Relaxed structures: CuGa2 with Zn on 2 of 7 Cu sites and Al on 7 of 14 Ga sites

The cell and atoms relaxed within their starting symmetry. The learned potential PET-MAD chose the sites of any additives.

The crystal (Al7Cu5Ga7Zn2), relaxed in r2SCAN:
21
Lattice="6.3922 0.0161 -0.0224 1.296 6.944 -0.0345 2.5359 2.1025 7.4025" pbc="T T T"
Cu 1.341 6.897 0.015
Al 4.539 1.693 0.298
Ga 7.041 4.444 0.587
Zn 5.141 6.225 1.059
Ga 1.932 1.114 1.413
Ga 4.453 3.755 1.72
Zn 2.547 5.596 2.06
Ga 7.041 7.405 2.495
Al 1.852 3.176 2.829
Cu 6.349 4.925 3.072
Ga 4.471 6.669 3.619
Al 5.713 2.586 3.907
Cu 3.774 4.237 4.139
Ga 8.236 5.903 4.59
Al 3.217 1.884 4.975
Cu 7.658 3.485 5.256
Al 5.727 5.11 5.558
Al 8.376 8.049 5.919
Cu 5.159 2.745 6.393
Al 3.213 4.41 6.625
Ga 5.756 7.263 6.895
